Relaxed structures from a DFT study of Hf(NMe2)4 adsorbed on chlorinated rutile TiO2(110), with 2.6 terminal Cl and 2.6 bridging Cl per nm²

They can include metastable forms and reference structures, such as a clean host or a free molecule. Learned potentials proposed many of the starting structures, and made any amorphous part.

A slab (C8Cl6H36HfN4O75Ti36), relaxed in r2SCAN+rVV10 with the first 54 atoms held:
166
Lattice="10.9719 0 0 3.3121 10.4601 0 0 0 35" pbc="T T F"
H 0.694 0.504 5
H 3.074 2.247 5
H 5.455 3.991 5
H 7.835 5.734 5
H 10.216 7.477 5
H 12.597 9.221 5
H 6.2 1.511 5.433
O 2.484 1.582 5.391
O 4.865 3.325 5.391
H 8.581 3.255 5.433
H 10.962 4.998 5.433
O 7.245 5.068 5.391
H 2.371 6.741 5.433
O 9.626 6.812 5.391
H 4.751 8.485 5.433
O 12.007 8.555 5.391
H 7.132 10.228 5.433
O 3.415 10.299 5.391
O 6.676 0.872 6.001
O 9.057 2.615 6.001
O 11.438 4.358 6.001
O 2.846 6.102 6.001
O 5.227 7.845 6.001
O 7.608 9.588 6.001
Ti 0 0 7.27
Ti 5.486 0 7.27
O 9.032 0.152 7.27
O 4.321 1.591 7.27
Ti 2.381 1.743 7.27
Ti 7.867 1.743 7.27
O 11.413 1.895 7.27
O 6.701 3.335 7.27
Ti 4.761 3.487 7.27
Ti 10.247 3.487 7.27
O 2.821 3.639 7.27
O 9.082 5.078 7.27
Ti 1.656 5.23 7.27
Ti 7.142 5.23 7.27
O 5.202 5.382 7.27
O 11.463 6.821 7.27
Ti 4.037 6.973 7.27
Ti 9.523 6.973 7.27
O 7.583 7.125 7.27
O 2.871 8.565 7.27
Ti 6.417 8.717 7.27
Ti 11.903 8.717 7.27
O 9.963 8.869 7.27
O 5.252 10.308 7.27
O 6.676 0.872 8.538
O 9.057 2.615 8.538
O 11.438 4.358 8.538
O 2.846 6.102 8.538
O 5.227 7.845 8.538
O 7.608 9.588 8.538
O 2.413 1.731 9.318
O 4.76 3.439 9.293
O 7.17 5.213 9.279
O 9.548 6.959 9.277
O 11.929 8.705 9.283
O 3.354 10.455 9.292
Ti 8.334 6.087 10.437
Ti 13.135 9.588 10.435
O 8.625 0.715 10.519
O 11.003 2.453 10.541
Ti 3.53 2.561 10.531
Ti 9.059 2.624 10.525
O 2.413 4.191 10.522
Ti 5.861 4.268 10.542
O 4.803 5.937 10.511
Ti 2.844 6.097 10.518
O 11.899 6.24 10.541
O 7.187 7.685 10.518
O 3.305 7.975 10.547
O 9.568 9.437 10.524
Ti 7.599 9.595 10.499
Ti 6.704 0.828 10.553
O 4.762 1.003 10.576
O 7.141 2.753 10.562
Ti 11.469 4.32 10.579
O 9.509 4.489 10.555
Ti 5.248 7.804 10.608
Ti 10.676 7.781 10.557
O 5.694 9.722 10.564
Ti 1.141 0.809 10.678
O 4.774 3.502 11.834
O 7.157 5.23 11.769
O 9.554 6.988 11.81
O 11.918 8.734 11.793
O 14.271 10.449 11.824
O 2.384 1.716 11.897
O 11.495 4.32 12.511
O 2.873 6.04 12.484
O 5.263 7.806 12.536
O 7.645 9.553 12.502
O 6.738 0.85 12.571
O 9.11 2.556 12.569
Ti 7.196 5.208 13.537
Ti 11.921 8.725 13.569
Ti 7.906 1.738 13.655
O 9.123 5.082 13.723
Ti 3.971 6.836 13.722
Ti 6.505 8.728 13.745
O 4.371 1.575 13.846
Ti 2.438 1.703 13.808
O 6.733 3.32 13.759
Ti 10.449 3.523 13.841
O 5.288 5.387 13.784
O 11.532 6.858 13.828
O 7.606 7.06 13.837
O 2.897 8.54 13.81
O 10.032 8.864 13.836
O 5.245 10.223 13.842
O 9.061 0.133 13.934
O 2.849 3.552 13.896
Ti 9.569 6.916 13.919
Ti 8.739 10.343 13.899
O 11.42 1.822 13.996
Ti 4.804 3.481 13.956
Ti 1.698 5.23 13.978
Ti 3.341 10.366 14.135
O 11.482 4.358 15.043
O 2.918 6.076 15.001
O 7.618 9.523 14.991
Cl 8.903 2.963 15.592
Cl 6.699 0.804 15.667
Cl 5.323 7.753 15.672
H 12.091 9.193 15.934
H 13.404 7.969 16.113
Cl 4.939 3.695 16.197
Cl 9.639 6.888 16.182
N 14.05 10.01 16.156
Cl 2.502 1.382 16.261
C 13.056 8.95 16.421
H 10.853 1.601 16.707
H 9.261 0.857 16.945
C 10.337 0.69 16.994
H 12.822 8.911 17.486
H 8.766 9.267 17.499
H 4.054 6.756 17.663
H 4.524 0.277 17.834
Hf 4.984 9.795 17.756
H 7.769 7.078 17.959
H 10.543 0.482 18.064
N 6.794 8.933 18.151
C 8.015 9.713 18.163
H 0.986 2.451 18.36
H 2.487 6.907 18.456
H 6.115 6.991 18.584
C 3.563 7.1 18.573
C 7.03 7.579 18.594
N 3.822 8.505 18.852
N 1.838 0.728 19.239
H 8.443 9.743 19.177
C 1.454 2.125 19.285
H 2.334 2.764 19.444
H 3.911 6.47 19.403
H 7.428 7.574 19.622
H 12.971 8.723 19.903
C 3.08 8.883 20.043
H 0.757 2.316 20.115
H 3.243 9.931 20.292
C 2.506 0.362 20.478
H 6.067 9.761 20.49
H 3.432 0.937 20.612
H 3.379 8.271 20.906
H 1.863 0.574 21.345

A slab (C8Cl6H36HfN4O75Ti36), relaxed in r2SCAN+rVV10 with the first 54 atoms held:
166
Lattice="10.9719 0 0 3.3121 10.4601 0 0 0 35" pbc="T T F"
H 0.694 0.504 5
H 3.074 2.247 5
H 5.455 3.991 5
H 7.835 5.734 5
H 10.216 7.477 5
H 12.597 9.221 5
H 6.2 1.511 5.433
O 2.484 1.582 5.391
O 4.865 3.325 5.391
H 8.581 3.255 5.433
H 10.962 4.998 5.433
O 7.245 5.068 5.391
H 2.371 6.741 5.433
O 9.626 6.812 5.391
H 4.751 8.485 5.433
O 12.007 8.555 5.391
H 7.132 10.228 5.433
O 3.415 10.299 5.391
O 6.676 0.872 6.001
O 9.057 2.615 6.001
O 11.438 4.358 6.001
O 2.846 6.102 6.001
O 5.227 7.845 6.001
O 7.608 9.588 6.001
Ti 0 0 7.27
Ti 5.486 0 7.27
O 9.032 0.152 7.27
O 4.321 1.591 7.27
Ti 2.381 1.743 7.27
Ti 7.867 1.743 7.27
O 11.413 1.895 7.27
O 6.701 3.335 7.27
Ti 4.761 3.487 7.27
Ti 10.247 3.487 7.27
O 2.821 3.639 7.27
O 9.082 5.078 7.27
Ti 1.656 5.23 7.27
Ti 7.142 5.23 7.27
O 5.202 5.382 7.27
O 11.463 6.821 7.27
Ti 4.037 6.973 7.27
Ti 9.523 6.973 7.27
O 7.583 7.125 7.27
O 2.871 8.565 7.27
Ti 6.417 8.717 7.27
Ti 11.903 8.717 7.27
O 9.963 8.869 7.27
O 5.252 10.308 7.27
O 6.676 0.872 8.538
O 9.057 2.615 8.538
O 11.438 4.358 8.538
O 2.846 6.102 8.538
O 5.227 7.845 8.538
O 7.608 9.588 8.538
O 0.032 0.009 9.28
O 2.415 1.737 9.313
O 4.772 3.458 9.302
O 7.165 5.224 9.286
O 9.537 6.98 9.302
O 11.895 8.708 9.282
Ti 5.956 4.376 10.413
Ti 13.11 9.551 10.381
O 8.629 0.711 10.54
Ti 1.229 0.914 10.497
O 10.992 2.428 10.522
O 2.428 4.193 10.536
O 9.482 4.49 10.517
O 4.826 5.945 10.516
Ti 8.392 6.137 10.549
O 11.891 6.253 10.53
O 3.305 8.014 10.491
Ti 7.607 9.585 10.549
Ti 6.71 0.852 10.609
O 4.756 1.017 10.582
Ti 3.59 2.61 10.595
Ti 9.06 2.633 10.563
O 7.129 2.759 10.552
Ti 11.46 4.354 10.633
Ti 2.855 6.084 10.588
O 7.174 7.686 10.554
Ti 10.687 7.781 10.587
O 9.563 9.44 10.572
O 5.682 9.742 10.554
Ti 5.225 7.846 10.691
O 7.169 5.206 11.804
O 9.541 6.953 11.833
O 11.943 8.711 11.802
O 3.31 10.433 11.8
O 2.386 1.746 11.857
O 4.78 3.492 11.851
O 11.372 4.305 12.439
O 2.928 6.181 12.424
O 7.576 9.547 12.521
O 6.742 0.903 12.593
O 9.069 2.623 12.59
O 5.185 7.844 12.574
Ti 10.969 0.012 13.583
Ti 7.163 5.255 13.593
Ti 11.896 8.696 13.605
Ti 7.941 1.77 13.719
Ti 4.819 3.471 13.723
O 4.356 1.57 13.811
Ti 2.399 1.693 13.816
O 11.413 1.88 13.801
O 5.25 5.385 13.798
Ti 3.808 6.827 13.813
O 9.971 8.902 13.824
O 9.063 0.156 13.933
O 6.744 3.359 13.918
Ti 10.514 3.687 13.885
O 9.108 5.097 13.905
O 7.547 7.081 13.88
O 2.844 8.584 13.934
Ti 6.462 8.676 13.858
O 5.2 10.288 13.883
Ti 8.69 10.357 13.884
O 2.914 3.549 13.998
O 11.443 6.963 13.988
Ti 9.641 6.962 14.093
O 7.567 9.564 15.013
O 11.56 4.348 15.21
O 2.902 6 15.181
Cl 6.645 0.805 15.681
Cl 9.146 2.661 15.673
Ti 2.321 4.405 15.691
Cl 5.198 7.822 15.698
Cl 2.178 1.807 16.215
Cl 4.768 3.772 16.276
Cl 9.453 7.051 16.334
H 12.036 6.516 17.216
H 6.881 6.351 17.507
H 2.78 6.761 17.596
H 11.021 4.278 17.744
N 2.134 4.733 17.756
C 12.858 6.198 17.869
H 6.786 4.649 17.96
H 4.446 0.86 18.072
H 1.088 2.962 18.303
C 11.921 4.042 18.321
C 6.669 5.667 18.338
H 6.769 1.861 18.47
H 5.503 7.971 18.571
H 3.078 1.618 18.887
N 5.332 5.896 18.87
H 12.562 6.442 18.894
C 4.142 1.375 18.993
Hf 4.037 4.354 18.956
H 7.439 5.829 19.108
N 4.926 2.569 19.234
C 5.206 7.256 19.35
C 6.333 2.27 19.393
H 11.774 4.358 19.358
H 4.177 7.486 19.631
H 6.892 3.166 19.669
H 4.23 0.666 19.83
H 6.484 1.528 20.189
H 5.842 7.438 20.228
N 3.078 4.527 20.745
H 2.743 6.612 20.721
H 3.254 2.488 21.242
C 2.535 5.735 21.332
H 12.415 5.671 21.463
C 2.821 3.406 21.634
H 1.74 3.248 21.775
H 2.967 5.92 22.326
H 3.252 3.584 22.629

A slab (C8Cl6H36HfN4O75Ti36), relaxed in r2SCAN+rVV10 with the first 54 atoms held:
166
Lattice="10.9719 0 0 3.3121 10.4601 0 0 0 35" pbc="T T F"
H 0.694 0.504 5
H 3.074 2.247 5
H 5.455 3.991 5
H 7.835 5.734 5
H 10.216 7.477 5
H 12.597 9.221 5
H 6.2 1.511 5.433
O 2.484 1.582 5.391
O 4.865 3.325 5.391
H 8.581 3.255 5.433
H 10.962 4.998 5.433
O 7.245 5.068 5.391
H 2.371 6.741 5.433
O 9.626 6.812 5.391
H 4.751 8.485 5.433
O 12.007 8.555 5.391
H 7.132 10.228 5.433
O 3.415 10.299 5.391
O 6.676 0.872 6.001
O 9.057 2.615 6.001
O 11.438 4.358 6.001
O 2.846 6.102 6.001
O 5.227 7.845 6.001
O 7.608 9.588 6.001
Ti 0 0 7.27
Ti 5.486 0 7.27
O 9.032 0.152 7.27
O 4.321 1.591 7.27
Ti 2.381 1.743 7.27
Ti 7.867 1.743 7.27
O 11.413 1.895 7.27
O 6.701 3.335 7.27
Ti 4.761 3.487 7.27
Ti 10.247 3.487 7.27
O 2.821 3.639 7.27
O 9.082 5.078 7.27
Ti 1.656 5.23 7.27
Ti 7.142 5.23 7.27
O 5.202 5.382 7.27
O 11.463 6.821 7.27
Ti 4.037 6.973 7.27
Ti 9.523 6.973 7.27
O 7.583 7.125 7.27
O 2.871 8.565 7.27
Ti 6.417 8.717 7.27
Ti 11.903 8.717 7.27
O 9.963 8.869 7.27
O 5.252 10.308 7.27
O 6.676 0.872 8.538
O 9.057 2.615 8.538
O 11.438 4.358 8.538
O 2.846 6.102 8.538
O 5.227 7.845 8.538
O 7.608 9.588 8.538
O 0.033 0.001 9.277
O 2.416 1.743 9.312
O 4.761 3.453 9.302
O 7.165 5.217 9.283
O 9.548 6.969 9.294
O 11.909 8.702 9.285
Ti 5.912 4.309 10.44
Ti 13.113 9.575 10.37
O 8.63 0.709 10.529
Ti 1.291 0.924 10.499
O 11 2.452 10.539
Ti 9.072 2.619 10.536
O 7.139 2.75 10.55
O 2.418 4.202 10.544
O 9.504 4.488 10.547
O 4.801 5.945 10.526
Ti 2.858 6.094 10.543
Ti 8.359 6.118 10.486
O 11.894 6.247 10.535
O 7.182 7.687 10.532
O 3.298 7.993 10.532
O 9.566 9.436 10.543
Ti 7.611 9.592 10.515
O 5.688 9.732 10.543
Ti 6.699 0.848 10.56
O 4.766 1.009 10.576
Ti 11.462 4.345 10.582
Ti 5.236 7.832 10.631
Ti 10.673 7.782 10.602
Ti 3.599 2.619 10.728
O 4.801 3.499 11.842
O 7.165 5.215 11.773
O 9.535 6.963 11.823
O 11.925 8.724 11.814
O 14.275 10.448 11.79
O 2.383 1.722 11.858
O 11.465 4.359 12.502
O 2.851 6.097 12.494
O 5.228 7.844 12.536
O 7.617 9.568 12.506
O 6.726 0.862 12.585
O 9.076 2.573 12.572
Ti 7.161 5.225 13.541
Ti 11.89 8.733 13.612
Ti 3.329 10.449 13.562
Ti 7.889 1.757 13.688
O 11.414 1.86 13.846
O 6.755 3.34 13.831
Ti 10.407 3.575 13.849
O 9.084 5.071 13.821
O 5.264 5.393 13.781
Ti 3.936 6.905 13.79
O 7.579 7.082 13.816
O 2.874 8.574 13.85
Ti 6.481 8.73 13.792
O 5.221 10.276 13.836
O 9.06 0.127 13.915
O 4.348 1.598 13.869
O 2.861 3.6 13.864
O 11.471 6.858 13.884
O 9.995 8.857 13.86
Ti 8.689 10.396 13.887
Ti 2.385 1.725 14.025
Ti 4.786 3.514 13.991
Ti 1.697 5.234 13.959
Ti 9.541 6.948 14.022
O 11.479 4.367 15.035
O 2.878 6.094 15.017
O 7.584 9.555 14.997
Cl 5.252 7.798 15.644
Cl 6.67 0.791 15.667
Cl 9.096 2.681 15.653
H 12.43 8.245 15.935
H 3.38 10.011 16.111
Cl 4.945 3.698 16.217
Cl 2.316 1.655 16.254
Cl 9.392 6.92 16.257
C 12.265 8.456 17.016
H 11.49 9.228 17.09
H 9.955 0.439 17.205
C 14.01 10.093 17.164
H 11.874 7.529 17.436
H 3.094 5.775 17.483
H 6.671 6.218 17.702
N 13.492 8.844 17.653
H 3.921 10.411 17.727
H 6.921 8.69 17.772
H 12.514 5.069 17.929
C 2.555 5.275 18.303
H 3.059 4.314 18.468
C 6.177 6.281 18.683
C 6.419 8.663 18.75
H 5.474 5.45 18.76
N 5.504 7.547 18.854
H 5.897 9.616 18.884
Hf 3.477 7.839 19.153
H 6.961 6.142 19.443
N 2.542 6.1 19.502
H 7.206 8.604 19.517
H 9.951 0.222 20.027
H 11.775 5.273 20.361
C 1.853 5.484 20.609
N 3.36 9.048 20.781
H 2.318 4.529 20.893
C 13.743 10.355 20.951
H 0.215 0.645 21.229
H 12.839 6.142 21.48
H 12.982 10.354 21.745
H 4.444 7.577 21.825
C 4.008 8.569 21.985
H 4.823 9.236 22.301
H 3.3 8.491 22.823

A slab (C8Cl6H36HfN4O75Ti36), relaxed in r2SCAN+rVV10 with the first 54 atoms held:
166
Lattice="10.9719 0 0 3.3121 10.4601 0 0 0 35" pbc="T T F"
H 0.694 0.504 5
H 3.074 2.247 5
H 5.455 3.991 5
H 7.835 5.734 5
H 10.216 7.477 5
H 12.597 9.221 5
H 6.2 1.511 5.433
O 2.484 1.582 5.391
O 4.865 3.325 5.391
H 8.581 3.255 5.433
H 10.962 4.998 5.433
O 7.245 5.068 5.391
H 2.371 6.741 5.433
O 9.626 6.812 5.391
H 4.751 8.485 5.433
O 12.007 8.555 5.391
H 7.132 10.228 5.433
O 3.415 10.299 5.391
O 6.676 0.872 6.001
O 9.057 2.615 6.001
O 11.438 4.358 6.001
O 2.846 6.102 6.001
O 5.227 7.845 6.001
O 7.608 9.588 6.001
Ti 0 0 7.27
Ti 5.486 0 7.27
O 9.032 0.152 7.27
O 4.321 1.591 7.27
Ti 2.381 1.743 7.27
Ti 7.867 1.743 7.27
O 11.413 1.895 7.27
O 6.701 3.335 7.27
Ti 4.761 3.487 7.27
Ti 10.247 3.487 7.27
O 2.821 3.639 7.27
O 9.082 5.078 7.27
Ti 1.656 5.23 7.27
Ti 7.142 5.23 7.27
O 5.202 5.382 7.27
O 11.463 6.821 7.27
Ti 4.037 6.973 7.27
Ti 9.523 6.973 7.27
O 7.583 7.125 7.27
O 2.871 8.565 7.27
Ti 6.417 8.717 7.27
Ti 11.903 8.717 7.27
O 9.963 8.869 7.27
O 5.252 10.308 7.27
O 6.676 0.872 8.538
O 9.057 2.615 8.538
O 11.438 4.358 8.538
O 2.846 6.102 8.538
O 5.227 7.845 8.538
O 7.608 9.588 8.538
O 0.042 0.003 9.291
O 2.421 1.746 9.334
O 4.758 3.45 9.321
O 7.169 5.223 9.305
O 9.543 6.966 9.322
O 11.895 8.69 9.301
Ti 5.939 4.33 10.417
Ti 13.107 9.58 10.366
O 8.631 0.711 10.54
Ti 1.276 0.912 10.52
Ti 6.69 0.861 10.537
Ti 9.073 2.608 10.498
Ti 11.456 4.352 10.543
O 4.799 5.94 10.543
Ti 2.85 6.089 10.495
Ti 8.377 6.116 10.525
O 11.894 6.249 10.546
Ti 5.235 7.834 10.521
O 3.296 7.991 10.547
Ti 7.624 9.585 10.478
O 4.764 1.013 10.584
O 11.005 2.455 10.563
O 7.136 2.753 10.569
O 2.42 4.201 10.553
O 9.508 4.491 10.572
O 7.175 7.684 10.555
Ti 10.68 7.8 10.585
O 9.565 9.435 10.553
O 5.682 9.725 10.564
Ti 3.574 2.598 10.666
O 7.159 5.201 11.804
O 11.927 8.734 11.828
O 14.26 10.453 11.796
O 2.393 1.717 11.882
O 4.793 3.498 11.884
O 9.536 6.968 11.875
O 11.479 4.382 12.548
O 2.838 6.078 12.539
O 7.645 9.584 12.524
O 6.726 0.868 12.637
O 9.069 2.579 12.618
O 5.215 7.819 12.578
Ti 7.158 5.214 13.568
Ti 11.91 8.724 13.609
Ti 3.327 10.45 13.554
Ti 7.893 1.748 13.722
Ti 3.975 6.903 13.655
Ti 6.518 8.763 13.707
O 11.416 1.859 13.837
Ti 4.77 3.483 13.782
Ti 10.391 3.567 13.807
O 9.082 5.07 13.85
O 5.256 5.406 13.798
O 2.883 8.562 13.829
O 5.215 10.252 13.817
O 4.353 1.602 13.902
O 6.736 3.344 13.904
O 2.843 3.597 13.891
O 11.493 6.864 13.928
O 7.564 7.079 13.856
O 10.003 8.866 13.881
Ti 8.723 10.386 13.947
O 9.073 0.117 13.962
Ti 2.381 1.719 13.985
Ti 1.658 5.212 14.009
Ti 9.538 6.955 13.958
O 7.563 9.538 15.004
O 11.473 4.358 15.058
O 2.909 6.079 15.151
Cl 6.656 0.797 15.74
Cl 9.132 2.658 15.694
Cl 5.172 7.818 15.722
H 13.66 8.797 16.02
Cl 2.26 1.518 16.243
Cl 4.81 3.862 16.241
Cl 9.444 6.96 16.259
H 11.89 8.623 16.251
C 12.874 8.694 16.76
H 6.658 6.061 16.989
Hf 3.512 6.08 17.151
H 12.836 9.626 17.343
H 11.536 5.368 17.454
H 11.736 3.622 17.583
N 13.106 7.541 17.609
H 6.949 4.534 17.808
H 6.703 8.043 17.857
C 6.76 5.593 17.963
C 11.966 4.578 18.066
N 2.438 4.735 18.214
H 11.138 7.61 18.364
H 7.607 6.045 18.488
H 5.508 9.105 18.582
H 2.586 2.684 18.652
N 5.514 5.707 18.741
N 5.004 7.101 18.738
C 12.176 7.598 18.722
C 6.033 8.158 18.701
C 2.959 3.646 19.02
H 4.044 3.604 18.981
H 11.47 4.59 19.049
H 12.322 8.518 19.309
H 12.296 6.743 19.384
H 6.605 8.176 19.635
H 3.629 8.289 19.722
H 6.155 4.146 19.928
C 4.142 7.35 19.904
H 3.394 6.564 19.997
H 2.64 3.746 20.071
C 5.776 5.155 20.078
H 6.538 5.734 20.612
H 4.869 5.091 20.67
H 4.728 7.423 20.826

A slab (C8Cl6H36HfN4O75Ti36, net moment 1 μB), relaxed in r2SCAN+rVV10 with the first 54 atoms held:
166
Lattice="10.9719 0 0 3.3121 10.4601 0 0 0 35" pbc="T T F"
H 0.694 0.504 5
H 3.074 2.247 5
H 5.455 3.991 5
H 7.835 5.734 5
H 10.216 7.477 5
H 12.597 9.221 5
H 6.2 1.511 5.433
O 2.484 1.582 5.391
O 4.865 3.325 5.391
H 8.581 3.255 5.433
H 10.962 4.998 5.433
O 7.245 5.068 5.391
H 2.371 6.741 5.433
O 9.626 6.812 5.391
H 4.751 8.485 5.433
O 12.007 8.555 5.391
H 7.132 10.228 5.433
O 3.415 10.299 5.391
O 6.676 0.872 6.001
O 9.057 2.615 6.001
O 11.438 4.358 6.001
O 2.846 6.102 6.001
O 5.227 7.845 6.001
O 7.608 9.588 6.001
Ti 0 0 7.27
Ti 5.486 0 7.27
O 9.032 0.152 7.27
O 4.321 1.591 7.27
Ti 2.381 1.743 7.27
Ti 7.867 1.743 7.27
O 11.413 1.895 7.27
O 6.701 3.335 7.27
Ti 4.761 3.487 7.27
Ti 10.247 3.487 7.27
O 2.821 3.639 7.27
O 9.082 5.078 7.27
Ti 1.656 5.23 7.27
Ti 7.142 5.23 7.27
O 5.202 5.382 7.27
O 11.463 6.821 7.27
Ti 4.037 6.973 7.27
Ti 9.523 6.973 7.27
O 7.583 7.125 7.27
O 2.871 8.565 7.27
Ti 6.417 8.717 7.27
Ti 11.903 8.717 7.27
O 9.963 8.869 7.27
O 5.252 10.308 7.27
O 6.676 0.872 8.538
O 9.057 2.615 8.538
O 11.438 4.358 8.538
O 2.846 6.102 8.538
O 5.227 7.845 8.538
O 7.608 9.588 8.538
O 2.409 1.727 9.33
O 4.759 3.438 9.302
O 7.167 5.211 9.289
O 9.548 6.958 9.285
O 11.929 8.704 9.293
O 3.354 10.454 9.304
Ti 8.332 6.084 10.436
Ti 13.128 9.586 10.437
O 8.626 0.714 10.523
Ti 6.703 0.83 10.543
O 11.003 2.452 10.544
Ti 3.532 2.564 10.531
Ti 9.06 2.624 10.512
O 2.412 4.19 10.522
Ti 5.862 4.268 10.546
O 4.803 5.937 10.513
Ti 2.842 6.098 10.504
O 11.898 6.24 10.543
O 7.187 7.684 10.52
O 9.567 9.437 10.525
Ti 7.601 9.595 10.485
O 4.761 1.003 10.578
O 7.14 2.753 10.565
Ti 11.468 4.321 10.568
O 9.509 4.489 10.558
Ti 5.25 7.804 10.594
Ti 10.673 7.782 10.558
O 3.305 7.975 10.553
O 5.694 9.722 10.568
Ti 1.143 0.809 10.671
O 4.772 3.502 11.843
O 7.157 5.229 11.777
O 9.553 6.99 11.821
O 11.916 8.734 11.796
O 14.275 10.453 11.842
O 2.385 1.715 11.904
O 11.495 4.318 12.512
O 2.872 6.03 12.482
O 5.267 7.802 12.539
O 7.65 9.552 12.501
O 6.736 0.851 12.574
O 9.11 2.557 12.572
Ti 7.194 5.203 13.543
Ti 11.918 8.722 13.572
Ti 7.91 1.736 13.652
O 9.123 5.082 13.726
Ti 3.967 6.831 13.703
Ti 6.517 8.723 13.728
Ti 2.438 1.705 13.8
O 6.73 3.32 13.766
Ti 10.449 3.526 13.835
O 5.289 5.386 13.792
O 11.531 6.856 13.828
O 7.605 7.058 13.845
O 2.897 8.533 13.794
O 10.032 8.864 13.838
O 5.247 10.219 13.836
O 9.062 0.133 13.926
O 4.372 1.574 13.853
O 2.848 3.549 13.905
Ti 9.571 6.915 13.906
Ti 8.741 10.346 13.899
O 11.425 1.821 13.998
Ti 4.806 3.48 13.957
Ti 1.697 5.227 13.98
Ti 3.348 10.364 14.068
O 11.48 4.357 15.044
O 2.919 6.077 14.997
O 7.619 9.519 14.986
Cl 8.901 2.964 15.593
Cl 6.699 0.797 15.674
Cl 5.318 7.754 15.681
H 12.087 9.203 15.896
H 13.384 7.961 16.081
N 14.056 9.995 16.136
Cl 4.933 3.693 16.205
Cl 9.651 6.894 16.184
Cl 2.508 1.344 16.275
C 13.046 8.946 16.389
H 10.85 1.591 16.675
H 9.26 0.844 16.915
C 10.337 0.68 16.965
H 12.795 8.905 17.45
H 8.752 9.26 17.487
H 4.048 6.686 17.612
Hf 4.92 9.751 17.688
H 4.501 0.265 17.838
H 7.751 7.066 17.867
H 10.538 0.483 18.039
N 6.785 8.912 18.121
C 7.996 9.698 18.152
H 1.035 2.406 18.368
H 2.471 6.84 18.381
C 3.546 7.03 18.514
H 6.104 6.965 18.518
C 7.021 7.549 18.526
N 3.8 8.436 18.8
N 1.802 0.633 19.224
H 8.42 9.707 19.168
C 1.494 2.047 19.286
H 2.407 2.638 19.444
H 3.88 6.4 19.351
H 7.44 7.523 19.545
H 12.936 8.623 19.831
C 3.04 8.807 19.982
H 0.815 2.263 20.125
H 3.178 9.859 20.226
C 2.422 0.207 20.466
H 5.896 9.589 20.476
H 3.393 0.702 20.612
H 3.342 8.206 20.851
H 1.791 0.469 21.328
